Relaxed structures: R-3m KDyS2(10-11) on Pmn21 Cu3AsS4(110)

4 cells of KDyS2(10-11) on 2 of Cu3AsS4(110), with [2-31-1] along [1-10]; the film is strained by +3.6% and −3.1% in the plane and −0.1% along its normal. The learned potential PET-MAD placed the film on the substrate, for up to three pairs of terminations. DFT then relaxed up to 6 Å on each side of the interface, with the rest of the substrate held and the rest of the film rigid, and the same atoms of each slab alone.

The interface (20 As, 60 Cu, 24 Dy, 24 K and 128 S atoms), relaxed in r2SCAN+rVV10:
256
Lattice="0 9.7234 0 -12.2147 0 0 0 0 60.48" pbc="T T F"
S -8.43 2.035 7.828
S -2.322 2.035 7.828
S -11.442 4.373 8.301
S -5.334 4.373 8.301
Cu -6.359 2.414 8.489
Cu -0.252 2.414 8.489
Cu -9.362 3.802 8.789
Cu -3.254 3.802 8.789
S -8.457 8.398 8.963
S -2.35 8.398 8.963
S -11.434 0.653 9.331
S -5.327 0.653 9.331
As -9.17 0.705 9.43
As -3.062 0.705 9.43
Cu -6.393 8.487 9.671
Cu -0.286 8.487 9.671
As -12.195 4.949 10.292
As -6.088 4.949 10.292
S -8.327 5.043 10.269
S -2.22 5.043 10.269
S -11.358 6.981 10.75
S -5.251 6.981 10.75
Cu -9.1 7.124 10.703
Cu -2.992 7.124 10.703
Cu -6.148 1.437 11.33
Cu -0.041 1.437 11.33
S -8.419 1.427 11.445
S -2.312 1.427 11.445
S -11.45 3.526 11.844
S -5.343 3.526 11.844
Cu -9.171 3.56 11.807
Cu -3.063 3.56 11.807
S -8.366 7.721 12.741
Cu -6.112 7.721 12.73
S -2.259 7.721 12.741
Cu -0.004 7.721 12.73
S -11.461 0.115 13.05
Cu -9.205 0.062 13.083
S -5.354 0.115 13.05
Cu -3.098 0.062 13.083
Cu -6.151 4.267 13.838
Cu -0.044 4.267 13.838
S -8.408 4.242 13.895
S -2.3 4.242 13.895
S -11.397 6.306 14.309
As -9.159 6.324 14.288
S -5.29 6.306 14.309
As -3.052 6.324 14.288
S -8.344 0.81 15.038
S -2.236 0.81 15.038
As -12.213 0.792 15.058
As -6.106 0.792 15.058
Cu -9.205 2.849 15.508
Cu -3.098 2.849 15.508
S -11.461 2.874 15.451
S -5.354 2.874 15.451
S -8.408 7.001 16.296
S -2.3 7.001 16.296
Cu -6.151 7.054 16.263
Cu -0.044 7.054 16.263
S -11.436 9.144 16.635
Cu -9.167 9.139 16.64
S -5.329 9.144 16.635
Cu -3.06 9.139 16.64
S -8.382 3.506 17.527
Cu -6.113 3.51 17.522
S -2.275 3.506 17.527
Cu -0.006 3.51 17.522
S -11.461 5.648 17.865
Cu -9.205 5.596 17.898
S -5.354 5.648 17.865
Cu -3.098 5.596 17.898
S -8.408 0.052 18.71
Cu -6.151 0.077 18.654
S -2.3 0.052 18.71
Cu -0.044 0.077 18.654
S -11.397 2.116 19.124
As -9.159 2.134 19.103
S -5.29 2.116 19.124
As -3.052 2.134 19.103
As -12.213 6.326 19.873
S -8.344 6.344 19.853
As -6.106 6.326 19.873
S -2.236 6.344 19.853
S -11.461 8.408 20.267
Cu -9.205 8.383 20.323
S -5.354 8.408 20.267
Cu -3.098 8.383 20.323
S -8.408 2.811 21.111
S -2.3 2.811 21.111
Cu -6.151 2.864 21.078
Cu -0.044 2.864 21.078
S -11.436 4.954 21.45
S -5.329 4.954 21.45
Cu -9.167 4.95 21.455
Cu -3.06 4.95 21.455
S -8.382 9.039 22.342
Cu -6.113 9.043 22.337
S -2.275 9.039 22.342
Cu -0.006 9.043 22.337
Cu -9.205 1.406 22.713
Cu -3.098 1.406 22.713
S -11.461 1.459 22.68
S -5.354 1.459 22.68
S -8.408 5.585 23.525
Cu -6.151 5.611 23.468
S -2.3 5.585 23.525
Cu -0.044 5.611 23.468
S -11.397 7.65 23.939
S -5.29 7.65 23.939
As -9.159 7.667 23.918
As -3.052 7.667 23.918
As -12.213 2.136 24.688
As -6.106 2.136 24.688
S -8.344 2.154 24.668
S -2.236 2.154 24.668
S -11.461 4.218 25.082
Cu -9.205 4.193 25.138
S -5.354 4.218 25.082
Cu -3.098 4.193 25.138
Cu -6.161 8.35 25.889
S -2.281 8.308 25.921
S -8.408 8.353 25.95
Cu -0.026 8.413 25.893
S -5.329 0.725 26.209
Cu -3.068 0.7 26.206
S -11.409 0.766 26.266
Cu -9.132 0.777 26.317
S -8.432 4.935 27.146
Cu -6.168 4.825 27.161
Cu -12.204 4.891 27.161
S -2.266 4.861 27.159
S -11.441 7.042 27.5
S -5.382 6.951 27.491
Cu -3.124 6.949 27.556
Cu -9.173 7.049 27.687
Cu -6.31 1.303 28.176
S -2.131 1.414 28.155
Cu -12.079 1.444 28.313
S -8.508 1.403 28.45
S -5.326 3.288 28.629
As -3.065 3.394 28.645
As -9.183 3.528 28.741
S -11.41 3.542 28.829
Cu -3.197 9.4 28.904
S -2.177 7.551 29.542
As -12.142 7.748 29.517
As -6.095 7.683 29.524
S -8.375 8.023 29.614
S -5.226 9.7 29.669
Cu -6.361 4.654 29.974
S -11.557 0.1 30.052
Cu -9.283 0.268 30.412
Cu -9.358 6.279 30.443
S -2.317 3.791 30.713
S -8.403 4.273 30.674
Cu -0.115 4.229 30.796
S -5.152 6.206 30.952
Cu -2.871 5.93 31.098
S -11.473 6.401 31.071
K -5.938 2.141 31.845
K -2.539 9.514 32.016
S -8.836 1.189 32.445
S -11.643 3.816 32.894
S -5.541 9.026 33.08
S -2.363 6.591 33.166
Dy -11.141 1.417 33.818
Dy -1.932 4.029 33.791
Dy -4.985 6.548 33.798
Dy -8.055 8.792 33.859
S -4.582 3.842 34.488
S -1.553 1.362 34.569
S -7.589 6.241 34.573
S -10.674 8.629 34.669
K -7.605 3.137 35.141
K -10.593 5.57 35.165
K -4.483 0.712 35.492
K -1.371 7.979 35.525
S -10.501 2.335 36.223
S -1.341 4.758 36.285
S -4.394 7.217 36.347
S -7.468 9.674 36.289
Dy -0.887 2.208 37.145
Dy -3.956 4.643 37.123
Dy -6.995 7.065 37.151
Dy -10.046 9.491 37.159
S -3.466 2.093 38.053
S -6.519 4.524 38.053
S -9.573 6.954 38.053
S -0.412 9.385 38.053
K -6.413 1.393 38.858
K -9.466 3.824 38.858
K -0.305 6.255 38.858
K -3.359 8.686 38.858
S -9.36 0.694 39.662
S -0.199 3.125 39.662
S -3.252 5.556 39.662
S -6.306 7.987 39.662
Dy -11.927 0.56 40.574
Dy -2.766 2.991 40.574
Dy -5.82 5.421 40.574
Dy -8.873 7.852 40.574
S -2.28 0.425 41.485
S -5.333 2.856 41.485
S -8.387 5.287 41.485
S -11.441 7.718 41.485
K -8.28 2.157 42.291
K -11.334 4.588 42.291
K -2.173 7.018 42.291
K -5.227 9.449 42.291
S -11.227 1.458 43.094
S -2.066 3.889 43.094
S -5.12 6.319 43.094
S -8.174 8.75 43.094
Dy -1.58 1.323 44.006
Dy -4.634 3.754 44.006
Dy -7.687 6.185 44.006
Dy -10.741 8.616 44.006
S -4.147 1.189 44.917
S -7.201 3.619 44.917
S -10.255 6.05 44.917
S -1.094 8.481 44.917
K -7.094 0.489 45.723
K -10.148 2.92 45.723
K -0.987 5.351 45.723
K -4.041 7.782 45.723
S -0.88 2.221 46.526
S -3.934 4.652 46.526
S -6.988 7.083 46.526
S -10.041 9.514 46.526
Dy -3.446 2.115 47.445
Dy -6.516 4.532 47.436
Dy -9.554 6.976 47.445
Dy -0.409 9.393 47.436
S -6.068 1.924 48.251
S -9.136 4.373 48.264
S -12.175 6.786 48.251
S -3.029 9.234 48.264
K -9.081 1.211 49.264
K -12.054 3.584 49.313
K -2.974 6.073 49.264
K -5.947 8.446 49.313
S -12.028 0.459 49.996
S -5.921 5.321 49.996
S -2.814 2.928 50.064
S -8.921 7.79 50.064
Dy -5.497 2.699 50.711
Dy -11.604 7.561 50.711
Dy -2.453 0.22 50.754
Dy -8.56 5.081 50.754
S -4.852 0.392 51.822
S -7.911 2.75 51.772
S -10.959 5.254 51.822
S -1.804 7.612 51.772
K -1.606 4.725 52.679
K -7.713 9.587 52.679

The strained slab of R-3m KDyS2(10-11) alone (24 Dy, 24 K and 48 S atoms), relaxed in r2SCAN+rVV10:
96
Lattice="0 9.7234 0 -12.2147 0 0 0 0 34.56" pbc="T T F"
K -5.828 1.999 6.892
K -11.934 6.862 6.894
S -8.684 1.467 7.763
S -11.735 3.967 7.807
S -2.576 6.33 7.764
S -5.628 8.828 7.807
Dy -11.08 1.643 8.85
Dy -4.973 6.504 8.85
Dy -1.924 4.033 8.885
Dy -8.031 8.894 8.885
S -4.61 3.798 9.52
S -10.718 8.66 9.52
S -1.503 1.409 9.591
S -7.61 6.27 9.591
K -4.452 0.656 10.314
K -7.588 3.153 10.26
K -10.561 5.52 10.313
K -1.482 8.017 10.259
S -10.501 2.353 11.316
S -1.357 4.802 11.329
S -4.394 7.215 11.316
S -7.464 9.664 11.329
Dy -0.911 2.194 12.148
Dy -3.978 4.613 12.145
Dy -7.018 7.056 12.148
Dy -10.086 9.474 12.145
S -3.49 2.078 13.049
S -6.543 4.509 13.049
S -9.597 6.94 13.049
S -0.436 9.371 13.049
K -6.436 1.379 13.854
K -9.49 3.81 13.854
K -0.329 6.241 13.854
K -3.383 8.671 13.854
S -9.383 0.68 14.658
S -0.222 3.111 14.658
S -3.276 5.542 14.658
S -6.33 7.973 14.658
Dy -11.951 0.545 15.57
Dy -2.79 2.976 15.57
Dy -5.843 5.407 15.57
Dy -8.897 7.838 15.57
S -2.303 0.411 16.481
S -5.357 2.842 16.481
S -8.411 5.272 16.481
S -11.464 7.703 16.481
K -8.304 2.142 17.287
K -11.358 4.573 17.287
K -2.197 7.004 17.287
K -5.25 9.435 17.287
S -11.251 1.443 18.09
S -2.09 3.874 18.09
S -5.144 6.305 18.09
S -8.197 8.736 18.09
Dy -1.604 1.309 19.002
Dy -4.657 3.74 19.002
Dy -7.711 6.17 19.002
Dy -10.765 8.601 19.002
S -4.171 1.174 19.913
S -7.225 3.605 19.913
S -10.278 6.036 19.913
S -1.117 8.467 19.913
K -7.118 0.475 20.719
K -10.172 2.906 20.719
K -1.01 5.336 20.719
K -4.064 7.767 20.719
S -0.904 2.207 21.522
S -3.957 4.637 21.522
S -7.011 7.068 21.522
S -10.065 9.499 21.522
Dy -3.47 2.1 22.441
Dy -6.54 4.517 22.432
Dy -9.577 6.962 22.441
Dy -0.432 9.379 22.432
S -6.091 1.91 23.247
S -12.199 6.771 23.247
S -9.16 4.358 23.26
S -3.052 9.22 23.26
K -9.105 1.197 24.26
K -12.078 3.57 24.309
K -2.998 6.058 24.26
K -5.97 8.432 24.309
S -12.052 0.445 24.992
S -5.945 5.306 24.992
S -2.837 2.914 25.06
S -8.945 7.776 25.06
Dy -2.477 0.205 25.75
Dy -5.521 2.685 25.707
Dy -8.584 5.067 25.75
Dy -11.628 7.547 25.707
S -4.875 0.378 26.819
S -7.935 2.736 26.768
S -10.983 5.239 26.819
S -1.827 7.597 26.768
K -1.63 4.711 27.675
K -7.737 9.572 27.675
